Relaxed structures: Imma MgB7(011) on I4/mmm Ba2HfS4(110)

3 cells of MgB7(011) on 2 of Ba2HfS4(110), with [1-11] along [1-10]; the film is strained by −3.2% and −4.0% in the plane and +1.5% along its normal. The learned potential PET-MAD placed the film on the substrate, for up to three pairs of terminations. DFT then relaxed up to 6 Å on each side of the interface, with the rest of the substrate held and the rest of the film rigid, and the same atoms of each slab alone.

The interface (252 B, 28 Ba, 14 Hf, 36 Mg and 56 S atoms), relaxed in r2SCAN+rVV10:
386
Lattice="6.9609 0 0 0 15.7373 0 0 0 56" pbc="T T F"
S 4.842 0.003 6.523
S 1.361 7.871 6.523
S 3.692 5.415 8.048
Hf 3.218 7.863 7.984
S 0.212 13.283 8.048
Hf 6.698 15.732 7.984
S 0.206 2.449 8.065
S 3.687 10.317 8.065
Ba 3.598 2.325 8.254
Ba 0.119 5.538 8.256
Ba 0.118 10.194 8.254
Ba 3.599 13.407 8.256
S 1.915 -0.001 9.575
S 5.396 7.867 9.575
S 1.929 7.857 9.97
S 5.41 15.726 9.97
S 3.504 2.57 11.534
S 0.015 5.291 11.542
Hf 6.914 7.864 11.476
S 0.023 10.439 11.534
S 3.495 13.16 11.542
Hf 3.433 15.732 11.476
Ba 0.073 2.216 11.552
Ba 3.56 5.645 11.557
Ba 3.554 10.085 11.552
Ba 0.08 13.513 11.557
S 1.74 0 13.252
S 5.221 0 13.252
S 1.74 7.869 13.252
S 5.221 7.869 13.252
Hf 0 0 14.993
Ba 3.481 2.238 14.993
S 0 2.557 14.993
S 3.481 5.312 14.993
Ba 0 5.631 14.993
Hf 3.481 7.869 14.993
Ba 0 10.107 14.993
S 3.481 10.425 14.993
S 0 13.181 14.993
Ba 3.481 13.499 14.993
S 1.74 0 16.733
S 5.221 0 16.733
S 1.74 7.869 16.733
S 5.221 7.869 16.733
Hf 3.481 0 18.473
Ba 0 2.238 18.473
S 3.481 2.557 18.473
S 0 5.312 18.473
Ba 3.481 5.631 18.473
Hf 0 7.869 18.473
Ba 3.481 10.107 18.473
S 0 10.425 18.473
S 3.481 13.181 18.473
Ba 0 13.499 18.473
S 1.74 0 20.213
S 5.221 0 20.213
S 1.74 7.869 20.213
S 5.221 7.869 20.213
Hf 0 0 21.953
Ba 3.481 2.238 21.953
S 0 2.557 21.953
S 3.481 5.312 21.953
Ba 0 5.631 21.953
Hf 3.481 7.869 21.953
Ba 0 10.107 21.953
S 3.481 10.425 21.953
S 0 13.181 21.953
Ba 3.481 13.499 21.953
S 1.74 0 23.694
S 5.221 0 23.694
S 1.74 7.869 23.694
S 5.221 7.869 23.694
Ba 0.06 13.498 25.15
Ba 0.02 2.155 25.292
S 6.943 5.283 25.326
S 3.31 13.138 25.309
S 3.413 2.494 25.378
Ba 3.558 5.642 25.351
Ba 3.505 10.052 25.352
Hf 0.078 7.849 25.508
S 6.891 10.439 25.481
Hf 3.517 15.671 25.563
S 5.45 15.477 26.968
S 1.957 7.83 27.061
S 5.487 7.789 27.431
S 1.918 15.624 27.704
Ba 3.708 2.387 28.44
S 6.826 2.492 28.373
Ba 0.306 5.416 28.538
Ba 3.821 13.332 28.476
S 3.559 10.366 28.562
S 3.565 5.376 28.673
Ba 6.835 10.236 28.743
Hf 3.655 7.851 29.117
Hf 0.429 0.607 29.805
S 0.78 13.03 29.83
S 4.881 15.645 30.156
S 1.429 8.085 30.272
B 2.03 1.9 31.401
B 4.429 7.1 31.422
B 5.114 8.684 31.427
B 6.648 12.304 31.363
B 0.516 14.119 31.412
B 2.761 3.457 31.545
B 2.684 7.26 31.526
B 3.809 9.845 31.506
B 4.937 12.626 31.467
B 0.246 2.18 31.596
B 1.272 4.656 31.594
B 6.13 15.202 31.59
B 6.84 3.825 31.74
Mg 2.24 12.241 31.742
B 4.514 14.249 31.714
Mg 4.541 1.909 31.781
Mg 6.736 6.797 31.811
B 2.265 9.091 31.783
B 2.037 5.943 32.267
B 4.245 11.291 32.259
B 6.043 13.645 32.346
B 6.547 0.846 32.423
B 3.731 8.355 32.41
B 1.356 3.136 32.468
B 6.295 9.375 32.539
B 0.067 11.033 32.543
B 2.369 0.57 32.577
B 3.934 4.152 32.625
B 4.662 5.787 32.592
B 1.651 14.665 32.595
B 5.65 4.355 32.837
B 1.056 9.608 32.848
B 3.362 14.863 32.821
B 0.882 0.254 33.439
B 5.528 10.717 33.369
B 3.192 5.469 33.47
B 3.576 0.58 33.844
B 0.107 8.491 33.837
B 4.74 3.232 33.888
B 5.862 5.803 33.872
Mg 2.184 7.491 33.905
Mg 3.385 10.136 33.94
B 1.251 11.067 33.852
Mg 4.542 12.74 33.909
B 2.423 13.724 33.854
B 4.904 1.568 33.975
Mg 6.867 2.25 34.02
Mg 1.043 4.89 33.959
B 2.571 12.063 33.97
Mg 5.696 15.36 33.962
B 0.156 6.853 34.089
B 1.836 2.957 34.249
B 4.137 8.202 34.238
B 5.51 9.163 34.22
B 6.673 11.768 34.219
B 6.493 13.435 34.187
B 0.885 14.415 34.242
B 2.048 1.287 34.26
B 3.196 3.912 34.282
B 4.338 6.53 34.255
B 5.936 4.245 34.682
B 1.299 9.497 34.667
B 3.621 14.734 34.657
B 5.75 10.623 35.241
B 1.121 0.131 35.261
B 3.434 5.373 35.275
B 2.842 0.335 35.506
B 4.424 3.939 35.523
B 5.153 5.585 35.519
B 6.736 9.191 35.499
B 0.507 10.835 35.499
B 2.108 14.433 35.506
B 5.435 1.325 35.649
B 0.358 3.636 35.586
B 2.681 8.866 35.56
B 3.114 11.82 35.64
B 4.995 14.111 35.566
B 0.804 6.568 35.669
B 6.922 0.659 36.387
B 2.282 5.904 36.387
B 4.602 11.15 36.387
B 6.556 2.399 36.499
Mg 2.223 2.761 36.496
B 0.759 5.017 36.503
B 1.915 7.645 36.499
Mg 4.543 8.007 36.496
B 3.079 10.263 36.503
B 4.236 12.891 36.499
Mg 6.864 13.253 36.496
B 5.4 15.508 36.503
B 4.759 2.627 36.647
B 0.118 7.873 36.647
B 2.439 13.119 36.647
B 4.021 0.96 36.654
B 6.342 6.205 36.654
B 1.701 11.451 36.654
B 0.207 1.559 37.928
B 1.785 5.134 37.933
B 2.527 6.805 37.928
B 4.105 10.38 37.933
B 4.847 12.051 37.928
B 6.426 15.626 37.933
B 4.633 0.117 38.083
B 5.787 2.743 38.078
Mg 4.313 4.976 38.079
B 6.953 5.363 38.083
B 1.146 7.989 38.078
Mg 6.633 10.222 38.079
B 2.313 10.609 38.083
B 3.466 13.234 38.078
Mg 1.993 15.468 38.079
B 4.266 1.858 38.194
B 6.587 7.104 38.194
B 1.946 12.35 38.194
B 5.766 1.184 38.953
B 6.195 4.122 38.98
B 1.125 6.43 38.953
B 1.554 9.368 38.98
B 3.446 11.675 38.953
B 3.875 14.614 38.98
B 1.374 2.185 39.076
B 2.107 3.833 39.076
B 3.694 7.43 39.076
B 4.427 9.079 39.076
B 6.014 12.676 39.076
B 6.748 14.325 39.076
B 3.099 2.395 39.319
B 5.419 7.641 39.319
B 0.778 12.887 39.319
B 0.598 3.522 39.922
B 2.918 8.767 39.922
B 5.239 14.013 39.922
B 2.174 1.248 40.325
B 3.312 3.845 40.338
B 4.494 6.494 40.325
B 5.633 9.09 40.338
B 6.814 11.74 40.325
B 0.992 14.336 40.338
B 4.667 4.825 40.379
B 0.027 10.071 40.379
B 2.347 15.317 40.379
Mg 4.294 0.273 40.533
Mg 5.456 2.894 40.534
Mg 6.615 5.519 40.533
Mg 0.816 8.139 40.534
Mg 1.974 10.764 40.533
Mg 3.136 13.385 40.534
B 6.245 0.963 40.687
B 0.638 1.944 40.736
B 1.776 4.539 40.744
B 1.604 6.208 40.687
B 2.958 7.189 40.736
B 4.096 9.785 40.744
B 3.925 11.454 40.687
B 5.279 12.435 40.736
B 6.417 15.031 40.744
B 3.352 2.271 41.149
B 5.672 7.516 41.149
B 1.032 12.762 41.149
B 0.853 3.392 41.751
B 3.174 8.637 41.751
B 5.494 13.883 41.751
B 1.843 1.953 41.995
B 2.578 3.603 41.996
B 4.163 7.199 41.995
B 4.898 8.848 41.996
B 6.484 12.445 41.995
B 0.258 14.094 41.996
B 4.714 1.666 42.09
B 5.149 4.604 42.117
B 0.074 6.912 42.09
B 0.508 9.85 42.117
B 2.394 12.158 42.09
B 2.828 15.096 42.117
B 6.649 3.93 42.876
B 2.008 9.175 42.876
B 4.328 14.421 42.876
B 3.962 0.425 42.988
Mg 6.59 0.787 42.986
B 5.126 3.042 42.992
B 6.282 5.67 42.988
Mg 1.949 6.033 42.986
B 0.485 8.288 42.992
B 1.642 10.916 42.988
Mg 4.27 11.278 42.986
B 2.806 13.534 42.992
B 2.165 0.653 43.136
B 3.748 4.231 43.143
B 4.485 5.898 43.136
B 6.068 9.477 43.143
B 6.806 11.144 43.136
B 1.427 14.722 43.143
B 6.152 3.16 44.422
B 6.894 4.83 44.417
B 1.511 8.405 44.422
B 2.253 10.076 44.417
B 3.832 13.651 44.422
B 4.574 15.322 44.417
B 3.193 0.768 44.567
Mg 1.719 3.002 44.568
B 4.359 3.389 44.572
B 5.513 6.014 44.567
Mg 4.039 8.248 44.568
B 6.68 8.634 44.572
B 0.873 11.26 44.567
Mg 6.36 13.493 44.568
B 2.039 13.88 44.572
B 3.993 5.129 44.683
B 6.313 10.375 44.683
B 1.672 15.621 44.683
B 5.478 4.462 45.409
B 0.837 9.707 45.409
B 3.157 14.953 45.409
B 5.768 0.206 45.546
B 6.494 1.839 45.545
B 3.561 2.176 45.532
B 1.128 5.452 45.546
B 1.853 7.085 45.545
B 5.881 7.422 45.532
B 3.448 10.698 45.546
B 4.173 12.331 45.545
B 1.24 12.668 45.532
B 0.536 0.406 45.826
B 2.857 5.652 45.826
B 5.177 10.898 45.826
B 4.97 1.542 46.376
B 0.329 6.788 46.376
B 2.649 12.034 46.376
B 0.767 1.866 46.828
B 2.151 2.822 46.772
B 1.929 4.5 46.826
B 3.087 7.112 46.828
B 4.471 8.068 46.772
B 4.25 9.746 46.826
B 5.407 12.358 46.828
B 6.791 13.313 46.772
B 6.57 14.992 46.826
B 6.154 4.155 46.953
B 1.514 9.401 46.953
B 3.834 14.646 46.953
Mg 2.918 0.863 47.19
B 6.172 2.534 47.19
Mg 4.103 3.554 47.181
B 0.402 5.226 47.191
Mg 5.238 6.109 47.19
B 1.531 7.779 47.19
Mg 6.423 8.8 47.181
B 2.722 10.471 47.191
Mg 0.597 11.355 47.19
B 3.852 13.025 47.19
Mg 1.783 14.045 47.181
B 5.042 15.717 47.191
B 0.739 0.317 47.664
B 3.059 5.563 47.664
B 5.38 10.809 47.664
B 5.201 1.434 48.229
B 0.561 6.68 48.229
B 2.881 11.925 48.229
B 6.202 0.009 48.491
B 6.924 1.644 48.489
B 1.562 5.255 48.491
B 2.284 6.889 48.489
B 3.882 10.5 48.491
B 4.604 12.135 48.489
B 2.492 2.668 48.56
B 4.812 7.914 48.56
B 0.171 13.16 48.56
B 4.164 5.051 49.035
B 6.484 10.297 49.035
B 1.844 15.542 49.035
B 3.961 1.997 49.232
B 6.281 7.242 49.232
B 1.64 12.488 49.232
Mg 6.355 4.007 49.367
Mg 1.714 9.253 49.367
Mg 4.035 14.499 49.367
B 2.509 1.216 49.519
B 1.121 2.366 49.547
B 3.61 3.598 49.514
B 1.806 3.902 49.533
B 4.829 6.461 49.519
B 3.441 7.612 49.547
B 5.93 8.843 49.514
B 4.126 9.148 49.533
B 0.188 11.707 49.519
B 5.761 12.858 49.547
B 1.29 14.089 49.514
B 6.446 14.394 49.533

The strained slab of Imma MgB7(011) alone (252 B and 36 Mg atoms), relaxed in r2SCAN+rVV10:
288
Lattice="6.9609 0 0 0 15.7373 0 0 0 32" pbc="T T F"
B 0.4 2.161 6.941
B 2.897 3.333 6.936
B 1.538 4.46 6.928
B 2.71 7.409 6.945
B 5.211 8.585 6.937
B 3.848 9.713 6.93
B 5.043 12.652 6.944
B 0.576 13.827 6.938
B 6.171 14.956 6.928
B 2.237 1.821 6.976
B 4.557 7.071 6.98
B 6.876 12.316 6.976
Mg 4.595 1.779 7.128
Mg 6.924 7.049 7.127
Mg 2.271 12.267 7.131
B 6.779 0.686 7.346
B 0.04 3.731 7.343
B 2.353 8.979 7.337
B 4.678 14.224 7.342
B 2.133 5.932 7.352
B 4.452 11.181 7.357
B 2.422 0.476 8.022
B 1.52 3.047 7.965
B 4.023 4.086 8.025
B 4.742 5.722 8.021
B 3.835 8.296 7.964
B 6.339 9.335 8.027
B 0.101 10.97 8.023
B 6.16 13.541 7.966
B 1.702 14.579 8.027
B 5.739 4.308 8.325
B 1.095 9.555 8.324
B 3.417 14.799 8.325
B 0.909 0.17 8.818
B 3.229 5.414 8.816
B 5.548 10.664 8.818
B 3.571 0.515 9.331
Mg 6.835 2.204 9.336
B 4.764 3.209 9.337
Mg 1.04 4.864 9.302
B 5.891 5.761 9.331
Mg 2.194 7.449 9.339
B 0.121 8.456 9.337
Mg 3.36 10.11 9.304
B 1.25 11.008 9.332
Mg 4.514 12.696 9.336
B 2.442 13.7 9.338
Mg 5.681 15.356 9.305
B 0.167 6.821 9.548
B 2.489 12.066 9.547
B 4.806 1.575 9.552
B 2.032 1.247 9.696
B 3.193 3.873 9.697
B 4.353 6.492 9.695
B 4.144 8.163 9.75
B 5.512 9.12 9.697
B 6.672 11.739 9.697
B 0.873 14.365 9.697
B 1.825 2.917 9.751
B 6.465 13.409 9.752
B 5.954 4.205 10.164
B 1.313 9.451 10.164
B 3.633 14.696 10.165
B 1.113 0.091 10.715
B 3.433 5.336 10.714
B 5.753 10.582 10.715
B 2.835 0.292 10.979
B 0.386 3.581 11.014
B 4.427 3.908 10.98
B 5.155 5.538 10.978
B 2.705 8.827 11.014
B 6.747 9.155 10.98
B 0.514 10.784 10.979
B 5.026 14.072 11.014
B 2.106 14.4 10.98
B 5.46 1.279 11.128
B 0.819 6.525 11.127
B 3.139 11.771 11.127
B 6.934 0.618 11.854
B 2.293 5.863 11.854
B 4.613 11.109 11.854
B 6.567 2.358 11.965
Mg 2.234 2.72 11.963
B 0.77 4.976 11.97
B 1.927 7.604 11.965
Mg 4.555 7.966 11.963
B 3.091 10.222 11.97
B 4.247 12.85 11.965
Mg 6.875 13.212 11.963
B 5.411 15.467 11.97
B 4.033 0.919 12.121
B 4.77 2.586 12.114
B 6.353 6.164 12.121
B 0.13 7.832 12.114
B 1.712 11.41 12.121
B 2.45 13.078 12.114
B 0.218 1.518 13.395
B 1.796 5.093 13.4
B 2.538 6.764 13.395
B 4.117 10.339 13.4
B 4.859 12.01 13.395
B 6.437 15.585 13.4
B 5.798 2.702 13.544
Mg 4.324 4.935 13.545
B 1.157 7.947 13.544
Mg 6.645 10.181 13.545
B 3.478 13.193 13.544
Mg 2.004 15.427 13.545
B 4.644 0.076 13.55
B 0.004 5.322 13.55
B 2.324 10.568 13.55
B 4.278 1.817 13.661
B 6.598 7.063 13.661
B 1.957 12.309 13.661
B 5.777 1.143 14.42
B 6.206 4.082 14.446
B 1.137 6.389 14.42
B 1.566 9.327 14.446
B 3.457 11.634 14.42
B 3.886 14.573 14.446
B 1.385 2.144 14.542
B 2.118 3.792 14.542
B 3.705 7.389 14.542
B 4.439 9.038 14.542
B 6.026 12.635 14.542
B 6.759 14.284 14.542
B 3.11 2.354 14.786
B 5.43 7.6 14.786
B 0.789 12.846 14.786
B 0.609 3.481 15.388
B 2.93 8.726 15.388
B 5.25 13.972 15.388
B 2.185 1.207 15.792
B 3.324 3.804 15.804
B 4.679 4.784 15.846
B 4.505 6.453 15.792
B 5.644 9.049 15.804
B 0.038 10.03 15.846
B 6.825 11.699 15.792
B 1.003 14.295 15.804
B 2.358 15.276 15.846
Mg 4.306 0.232 16
Mg 5.467 2.853 16
Mg 6.626 5.478 16
Mg 0.827 8.098 16
Mg 1.985 10.723 16
Mg 3.147 13.344 16
B 6.256 0.922 16.154
B 0.649 1.903 16.203
B 1.788 4.498 16.211
B 1.616 6.168 16.154
B 2.97 7.148 16.203
B 4.108 9.744 16.211
B 3.936 11.413 16.154
B 5.29 12.394 16.203
B 6.428 14.99 16.211
B 3.363 2.23 16.615
B 5.684 7.476 16.615
B 1.043 12.721 16.615
B 0.865 3.351 17.217
B 3.185 8.596 17.217
B 5.505 13.842 17.217
B 1.855 1.912 17.462
B 2.589 3.562 17.462
B 4.175 7.158 17.462
B 4.91 8.807 17.462
B 6.495 12.404 17.462
B 0.269 14.053 17.462
B 4.726 1.625 17.557
B 5.16 4.563 17.584
B 0.085 6.871 17.557
B 0.519 9.809 17.584
B 2.405 12.117 17.557
B 2.84 15.055 17.584
B 6.66 3.889 18.343
B 2.019 9.134 18.343
B 4.34 14.38 18.343
B 3.973 0.384 18.454
Mg 6.601 0.746 18.452
B 5.137 3.001 18.459
B 6.294 5.629 18.454
Mg 1.961 5.992 18.452
B 0.497 8.247 18.459
B 1.653 10.875 18.454
Mg 4.281 11.237 18.452
B 2.817 13.493 18.459
B 2.176 0.612 18.603
B 3.759 4.19 18.61
B 4.497 5.857 18.603
B 6.079 9.436 18.61
B 6.817 11.103 18.603
B 1.439 14.681 18.61
B 6.163 3.119 19.889
B 6.905 4.789 19.884
B 1.523 8.364 19.889
B 2.265 10.035 19.884
B 3.843 13.61 19.889
B 4.585 15.281 19.884
B 3.204 0.727 20.034
Mg 1.73 2.961 20.034
B 4.371 3.348 20.039
B 5.524 5.973 20.034
Mg 4.051 8.207 20.034
B 6.691 8.593 20.039
B 0.884 11.219 20.034
Mg 6.371 13.452 20.034
B 2.05 13.839 20.039
B 4.004 5.088 20.15
B 6.324 10.334 20.15
B 1.684 15.58 20.15
B 5.489 4.421 20.876
B 0.848 9.666 20.876
B 3.169 14.912 20.876
B 5.78 0.165 21.013
B 6.505 1.798 21.012
B 3.572 2.135 20.998
B 1.139 5.411 21.013
B 1.864 7.044 21.012
B 5.892 7.381 20.998
B 3.459 10.657 21.013
B 4.185 12.29 21.012
B 1.252 12.627 20.998
B 0.547 0.365 21.292
B 2.868 5.611 21.292
B 5.188 10.857 21.292
B 4.981 1.501 21.843
B 0.34 6.747 21.843
B 2.661 11.993 21.843
B 2.162 2.781 22.238
B 4.482 8.027 22.238
B 6.803 13.272 22.238
B 0.778 1.825 22.295
B 1.941 4.459 22.292
B 3.098 7.071 22.295
B 4.261 9.705 22.292
B 5.419 12.317 22.295
B 6.581 14.951 22.292
B 6.165 4.114 22.419
B 1.525 9.36 22.419
B 3.845 14.605 22.419
Mg 4.114 3.513 22.648
Mg 6.435 8.759 22.648
Mg 1.794 14.004 22.648
Mg 2.929 0.822 22.657
B 6.183 2.493 22.656
B 0.413 5.184 22.657
Mg 5.249 6.068 22.657
B 1.543 7.738 22.656
B 2.733 10.43 22.657
Mg 0.609 11.314 22.657
B 3.863 12.984 22.656
B 5.054 15.676 22.657
B 0.75 0.276 23.131
B 3.071 5.522 23.131
B 5.391 10.768 23.131
B 5.213 1.393 23.695
B 0.572 6.639 23.695
B 2.892 11.884 23.695
B 6.936 1.603 23.956
B 2.503 2.627 24.026
B 1.573 5.214 23.958
B 2.295 6.848 23.956
B 4.823 7.873 24.026
B 3.893 10.459 23.958
B 4.615 12.094 23.956
B 0.182 13.119 24.026
B 6.214 15.705 23.958
B 4.175 5.01 24.502
B 6.496 10.256 24.502
B 1.855 15.501 24.502
B 3.972 1.956 24.699
B 6.292 7.201 24.699
B 1.651 12.447 24.699
Mg 6.366 3.966 24.833
Mg 1.726 9.212 24.833
Mg 4.046 14.458 24.833
B 2.52 1.175 24.986
B 1.132 2.325 25.014
B 3.621 3.557 24.981
B 1.817 3.861 25
B 4.84 6.42 24.986
B 3.453 7.571 25.014
B 5.942 8.802 24.981
B 4.137 9.107 25
B 0.2 11.666 24.986
B 5.773 12.817 25.014
B 1.301 14.048 24.981
B 6.457 14.353 25
